Relaxed structures: F-43m CdTe(111)B on P212121 BaSiO3(001)

8 cells of CdTe(111)B on 6 of BaSiO3(001), with [10-1] along [100]; the film is strained by +4.6% and −1.0% in the plane and −1.4% along its normal. The learned potential PET-MAD placed the film on the substrate, for up to three pairs of terminations. DFT then relaxed up to 6 Å on each side of the interface, with the rest of the substrate held and the rest of the film rigid, and the same atoms of each slab alone.

The strained slab of F-43m CdTe(111)B alone (48 Cd and 48 Te atoms), relaxed in r2SCAN+rVV10:
96
Lattice="9.1388 0 0 0 16.7295 0 0 0 33.6" pbc="T T F"
Cd 5.431 1.388 7.067
Cd 5.435 9.749 7.059
Te 0.865 4.037 7.587
Te 0.865 12.406 7.59
Te 3.13 8.327 7.815
Te 7.737 8.329 7.824
Te 3.128 16.691 7.815
Te 7.736 16.69 7.813
Te 5.435 4.052 7.868
Te 5.432 12.413 7.863
Cd 0.866 6.555 8.745
Cd 0.866 14.923 8.75
Cd 3.008 2.773 8.876
Cd 7.862 2.769 8.875
Cd 5.432 6.964 8.86
Cd 3.007 11.135 8.875
Cd 7.86 11.142 8.877
Cd 5.432 15.326 8.854
Te 0.867 6.772 11.571
Te 0.866 15.137 11.574
Te 3.145 2.583 11.679
Te 7.727 2.583 11.678
Te 5.435 6.748 11.655
Te 3.145 10.947 11.678
Te 7.727 10.948 11.68
Te 5.436 15.112 11.651
Cd 0.867 1.119 12.511
Cd 5.436 1.119 12.511
Cd 3.151 5.301 12.511
Cd 7.721 5.301 12.511
Cd 0.867 9.484 12.511
Cd 5.436 9.484 12.511
Cd 3.151 13.666 12.511
Cd 7.721 13.666 12.511
Te 0.868 1.17 15.342
Te 5.437 1.17 15.342
Te 3.153 5.353 15.342
Te 7.722 5.353 15.342
Te 0.868 9.535 15.342
Te 5.437 9.535 15.342
Te 3.153 13.717 15.342
Te 7.722 13.717 15.342
Cd 0.867 3.907 16.226
Cd 5.436 3.907 16.226
Cd 3.151 8.089 16.226
Cd 7.721 8.089 16.226
Cd 0.867 12.272 16.226
Cd 5.436 12.272 16.226
Cd 3.151 16.454 16.226
Cd 7.721 16.454 16.226
Te 0.868 3.958 19.057
Te 5.437 3.958 19.057
Te 3.153 8.141 19.057
Te 7.722 8.141 19.057
Te 0.868 12.323 19.057
Te 5.437 12.323 19.057
Te 3.153 16.506 19.057
Te 7.722 16.506 19.057
Cd 3.151 2.513 19.941
Cd 7.721 2.513 19.941
Cd 0.867 6.695 19.941
Cd 5.436 6.695 19.941
Cd 3.151 10.878 19.941
Cd 7.721 10.878 19.941
Cd 0.867 15.06 19.941
Cd 5.436 15.06 19.941
Te 3.153 2.564 22.772
Te 7.722 2.564 22.772
Te 0.868 6.747 22.772
Te 5.437 6.747 22.772
Te 3.153 10.929 22.772
Te 7.722 10.929 22.772
Te 0.868 15.112 22.772
Te 5.437 15.112 22.772
Cd 7.723 5.295 23.628
Cd 3.154 13.66 23.628
Cd 0.859 1.107 23.675
Cd 5.448 1.107 23.675
Cd 3.154 5.316 23.696
Cd 0.879 9.471 23.675
Cd 5.429 9.472 23.675
Cd 7.723 13.681 23.696
Te 0.611 0.898 26.502
Te 5.68 0.897 26.502
Cd 1.027 3.629 26.518
Cd 5.269 3.631 26.516
Te 7.718 5.214 26.486
Te 3.147 5.389 26.535
Cd 7.714 8.16 26.526
Te 1.111 9.262 26.502
Te 5.18 9.263 26.502
Cd 0.7 11.995 26.516
Cd 5.596 11.994 26.518
Te 3.149 13.578 26.486
Te 7.716 13.754 26.535
Cd 3.144 16.524 26.526

The interface (36 Ba, 48 Cd, 108 O, 36 Si and 48 Te atoms), relaxed in r2SCAN+rVV10:
276
Lattice="9.1388 0 0 0 16.7295 0 0 0 56" pbc="T T F"
O 3.473 2.272 7.313
O 8.042 2.272 7.313
O 3.473 7.848 7.313
O 8.042 7.848 7.313
O 3.473 13.425 7.313
O 8.042 13.425 7.313
Ba 1.258 3.793 7.603
Ba 5.828 3.793 7.603
Ba 1.258 9.37 7.603
Ba 5.828 9.37 7.603
Ba 1.258 14.946 7.603
Ba 5.828 14.946 7.603
O 3.467 5.154 8.1
O 8.037 5.154 8.1
O 3.467 10.731 8.1
O 8.037 10.731 8.1
O 3.467 16.308 8.1
O 8.037 16.308 8.1
Si 3.771 1.128 8.37
Si 8.341 1.128 8.37
Si 3.771 6.704 8.37
Si 8.341 6.704 8.37
Si 3.771 12.281 8.37
Si 8.341 12.281 8.37
O 0.84 1.173 8.75
O 5.41 1.173 8.75
O 0.84 6.749 8.75
O 5.41 6.749 8.75
O 0.84 12.326 8.75
O 5.41 12.326 8.75
O 3.126 1.515 9.879
O 7.696 1.515 9.879
O 3.126 7.092 9.879
O 7.696 7.092 9.879
O 3.126 12.668 9.879
O 7.696 12.668 9.879
Si 1.502 1.656 10.198
Si 6.072 1.656 10.198
Si 1.502 7.233 10.198
Si 6.072 7.233 10.198
Si 1.502 12.809 10.198
Si 6.072 12.809 10.198
O 1.205 3.227 10.387
O 5.775 3.227 10.387
O 1.205 8.803 10.387
O 5.775 8.803 10.387
O 1.205 14.38 10.387
O 5.775 14.38 10.387
Ba 3.545 4.535 11.053
Ba 8.114 4.535 11.053
Ba 3.545 10.111 11.053
Ba 8.114 10.111 11.053
Ba 3.545 15.688 11.053
Ba 8.114 15.688 11.053
O 1.159 0.664 11.402
O 5.729 0.664 11.402
O 1.159 6.241 11.402
O 5.729 6.241 11.402
O 1.159 11.817 11.402
O 5.729 11.817 11.402
O 3.412 3.43 13.437
O 7.981 3.43 13.437
O 3.412 9.006 13.437
O 7.981 9.006 13.437
O 3.412 14.583 13.437
O 7.981 14.583 13.437
Ba 1.054 1.756 13.76
Ba 5.623 1.756 13.76
Ba 1.054 7.333 13.76
Ba 5.623 7.333 13.76
Ba 1.054 12.909 13.76
Ba 5.623 12.909 13.76
O 3.398 0.447 14.348
O 7.968 0.447 14.348
O 3.398 6.024 14.348
O 7.968 6.024 14.348
O 3.398 11.601 14.348
O 7.968 11.601 14.348
Si 3.098 4.471 14.611
Si 7.668 4.471 14.611
Si 3.098 10.048 14.611
Si 7.668 10.048 14.611
Si 3.098 15.624 14.611
Si 7.668 15.624 14.611
O 1.476 4.358 14.979
O 6.045 4.358 14.979
O 1.476 9.934 14.979
O 6.045 9.934 14.979
O 1.476 15.511 14.979
O 6.045 15.511 14.979
O 3.761 4.007 16.069
O 8.33 4.007 16.069
O 3.761 9.584 16.069
O 8.33 9.584 16.069
O 3.761 15.16 16.069
O 8.33 15.16 16.069
Si 0.814 3.893 16.438
Si 5.383 3.893 16.438
Si 0.814 9.47 16.438
Si 5.383 9.47 16.438
Si 0.814 15.046 16.438
Si 5.383 15.046 16.438
O 1.114 2.341 16.701
O 5.683 2.341 16.701
O 1.114 7.917 16.701
O 5.683 7.917 16.701
O 1.114 13.494 16.701
O 5.683 13.494 16.701
Ba 3.339 1.032 17.288
Ba 7.908 1.032 17.288
Ba 3.339 6.609 17.288
Ba 7.908 6.609 17.288
Ba 3.339 12.185 17.288
Ba 7.908 12.185 17.288
O 1.127 4.935 17.611
O 5.696 4.935 17.611
O 1.127 10.512 17.611
O 5.696 10.512 17.611
O 1.127 16.088 17.611
O 5.696 16.088 17.611
O 3.502 7.69 19.645
O 7.998 7.684 19.648
O 3.491 13.338 19.64
O 8.048 13.339 19.641
O 3.455 2.132 19.66
O 8.03 2.131 19.659
Ba 1.261 9.382 19.943
Ba 1.269 3.822 19.989
Ba 5.84 3.822 19.99
Ba 5.83 9.383 19.962
Ba 1.272 14.991 19.996
Ba 5.84 14.982 19.989
O 3.467 10.735 20.539
O 8.069 10.735 20.536
O 3.494 5.118 20.663
O 8.069 5.113 20.674
O 3.504 16.305 20.692
O 8.072 16.306 20.701
Si 3.816 6.684 20.848
Si 8.36 6.687 20.844
Si 3.791 12.286 20.807
Si 8.369 12.291 20.806
Si 3.793 1.148 20.875
Si 8.361 1.15 20.879
O 0.856 6.835 21.12
O 0.843 1.307 21.217
O 5.413 1.312 21.21
O 5.436 6.786 21.198
O 0.848 12.407 21.17
O 5.413 12.353 21.171
O 3.128 1.635 22.323
O 7.694 1.65 22.321
O 3.139 7.189 22.281
O 7.717 7.172 22.302
O 3.13 12.741 22.267
O 7.695 12.722 22.268
Si 1.495 7.262 22.616
Si 1.496 1.676 22.724
Si 6.06 1.678 22.721
Si 6.079 7.249 22.684
Si 1.497 12.817 22.668
Si 6.062 12.812 22.653
O 1.2 8.825 22.821
O 5.768 14.379 22.837
O 5.776 8.816 22.86
O 1.2 14.375 22.913
O 1.195 3.222 23.029
O 5.748 3.222 23.03
Ba 3.54 10.133 23.329
Ba 8.136 10.135 23.335
Ba 3.557 15.703 23.421
Ba 8.104 15.706 23.422
Ba 3.531 4.581 23.45
Ba 8.115 4.566 23.454
O 1.169 6.157 23.7
O 1.201 0.523 23.777
O 5.774 0.513 23.762
O 5.773 6.168 23.808
O 1.202 11.708 23.765
O 5.76 11.745 23.794
Te 5.817 13.743 26.507
Te 3.424 1.196 26.582
Te 8.218 1.199 26.579
Te 1.266 5.194 26.796
Te 3.67 9.493 26.842
Te 7.962 9.493 26.845
Cd 5.821 1.891 27.736
Cd 1.248 10.309 27.823
Cd 5.815 11.169 27.767
Cd 4.121 15.533 27.832
Cd 7.514 15.536 27.83
Cd 1.253 2.513 27.863
Cd 3.02 7.022 27.905
Cd 8.637 7.019 27.885
Te 5.819 2.669 30.492
Te 8.085 6.82 30.639
Te 1.249 11.054 30.564
Te 5.819 11.06 30.603
Te 3.53 15.205 30.571
Te 8.109 15.207 30.57
Te 1.248 2.634 30.672
Te 3.558 6.823 30.655
Cd 3.539 4.069 31.467
Cd 8.098 4.072 31.468
Cd 1.247 8.312 31.48
Cd 5.826 8.352 31.456
Cd 3.547 12.475 31.469
Cd 8.091 12.477 31.467
Cd 1.251 16.657 31.468
Cd 5.819 16.686 31.476
Te 3.534 4.166 34.298
Te 8.103 4.166 34.298
Te 1.249 8.348 34.298
Te 5.819 8.348 34.298
Te 3.534 12.531 34.298
Te 8.103 12.531 34.298
Te 1.249 16.713 34.298
Te 5.819 16.713 34.298
Cd 3.533 1.429 35.182
Cd 8.102 1.429 35.182
Cd 1.248 5.612 35.182
Cd 5.817 5.612 35.182
Cd 3.533 9.794 35.182
Cd 8.102 9.794 35.182
Cd 1.248 13.976 35.182
Cd 5.817 13.976 35.182
Te 3.534 1.378 38.013
Te 8.103 1.378 38.013
Te 1.249 5.56 38.013
Te 5.819 5.56 38.013
Te 3.534 9.742 38.013
Te 8.103 9.742 38.013
Te 1.249 13.925 38.013
Te 5.819 13.925 38.013
Cd 1.248 2.823 38.897
Cd 5.817 2.823 38.897
Cd 3.533 7.006 38.897
Cd 8.102 7.006 38.897
Cd 1.248 11.188 38.897
Cd 5.817 11.188 38.897
Cd 3.533 15.37 38.897
Cd 8.102 15.37 38.897
Te 1.249 2.772 41.728
Te 5.819 2.772 41.728
Te 3.534 6.954 41.728
Te 8.103 6.954 41.728
Te 1.249 11.137 41.728
Te 5.819 11.137 41.728
Te 3.534 15.319 41.728
Te 8.103 15.319 41.728
Cd 1.248 0.035 42.612
Cd 5.817 0.035 42.612
Cd 3.533 4.217 42.612
Cd 8.102 4.217 42.612
Cd 1.248 8.4 42.612
Cd 5.817 8.4 42.612
Cd 3.533 12.582 42.612
Cd 8.102 12.582 42.612
Te 3.534 4 45.315
Te 8.103 12.365 45.315
Cd 3.537 1.279 45.537
Te 1.373 8.327 45.466
Te 5.686 8.345 45.468
Cd 8.106 9.644 45.537
Te 1.116 16.71 45.468
Te 5.943 16.692 45.466
Cd 8.088 1.775 45.748
Te 8.088 4.558 45.715
Cd 3.519 10.14 45.748
Te 3.518 12.923 45.715
Cd 1.59 5.584 46.722
Cd 5.441 5.625 46.727
Cd 6.159 13.948 46.722
Cd 0.871 13.99 46.727
Te 3.511 6.14 48.664
Te 8.08 14.505 48.664

The strained slab of F-43m CdTe(111)B alone (48 Cd and 48 Te atoms), relaxed in r2SCAN+rVV10:
96
Lattice="9.1388 0 0 0 16.7295 0 0 0 35.84" pbc="T T F"
Te 3.461 1.226 6.912
Te 8.197 1.223 6.912
Te 3.627 9.588 6.912
Te 8.03 9.591 6.912
Te 1.259 5.338 6.954
Te 5.828 13.703 6.954
Cd 5.829 1.953 8.122
Cd 1.259 2.654 8.065
Cd 3.02 7.154 8.098
Cd 8.636 7.156 8.095
Cd 1.26 10.318 8.122
Cd 5.829 11.019 8.065
Cd 4.066 15.52 8.095
Cd 7.59 15.519 8.098
Te 5.82 2.692 10.843
Te 1.25 11.056 10.843
Te 1.249 2.681 10.889
Te 3.551 6.856 10.857
Te 8.084 6.856 10.852
Te 5.819 11.045 10.889
Te 3.515 15.221 10.852
Te 8.12 15.221 10.857
Cd 3.517 4.122 11.732
Cd 8.12 4.124 11.733
Cd 1.246 8.311 11.749
Cd 5.818 8.34 11.733
Cd 3.551 12.489 11.733
Cd 8.087 12.486 11.732
Cd 1.249 16.704 11.733
Cd 5.816 16.676 11.749
Te 1.242 0.002 14.566
Te 5.811 0.002 14.566
Te 3.526 4.184 14.566
Te 8.096 4.184 14.566
Te 1.242 8.366 14.566
Te 5.811 8.366 14.566
Te 3.526 12.549 14.566
Te 8.096 12.549 14.566
Cd 3.525 1.447 15.45
Cd 8.094 1.447 15.45
Cd 1.24 5.63 15.45
Cd 5.81 5.63 15.45
Cd 3.525 9.812 15.45
Cd 8.094 9.812 15.45
Cd 1.24 13.994 15.45
Cd 5.81 13.994 15.45
Te 3.526 1.396 18.281
Te 8.096 1.396 18.281
Te 1.242 5.578 18.281
Te 5.811 5.578 18.281
Te 3.526 9.761 18.281
Te 8.096 9.761 18.281
Te 1.242 13.943 18.281
Te 5.811 13.943 18.281
Cd 1.24 2.841 19.165
Cd 5.81 2.841 19.165
Cd 3.525 7.024 19.165
Cd 8.094 7.024 19.165
Cd 1.24 11.206 19.165
Cd 5.81 11.206 19.165
Cd 3.525 15.388 19.165
Cd 8.094 15.388 19.165
Te 1.242 2.79 21.996
Te 5.811 2.79 21.996
Te 3.526 6.972 21.996
Te 8.096 6.972 21.996
Te 1.242 11.155 21.996
Te 5.811 11.155 21.996
Te 3.526 15.337 21.996
Te 8.096 15.337 21.996
Cd 1.24 0.053 22.88
Cd 5.81 0.053 22.88
Cd 3.525 4.236 22.88
Cd 8.094 4.236 22.88
Cd 1.24 8.418 22.88
Cd 5.81 8.418 22.88
Cd 3.525 12.6 22.88
Cd 8.094 12.6 22.88
Te 3.526 4.019 25.583
Te 8.095 12.383 25.583
Te 1.366 8.345 25.734
Te 5.678 8.363 25.736
Te 1.108 16.728 25.736
Te 5.935 16.71 25.734
Cd 3.529 1.297 25.805
Cd 8.098 9.662 25.805
Cd 8.081 1.793 26.016
Te 8.08 4.576 25.983
Cd 3.511 10.158 26.016
Te 3.51 12.941 25.983
Cd 1.582 5.602 26.99
Cd 5.433 5.643 26.995
Cd 0.863 14.008 26.995
Cd 6.152 13.966 26.99
Te 3.503 6.158 28.932
Te 8.072 14.523 28.932
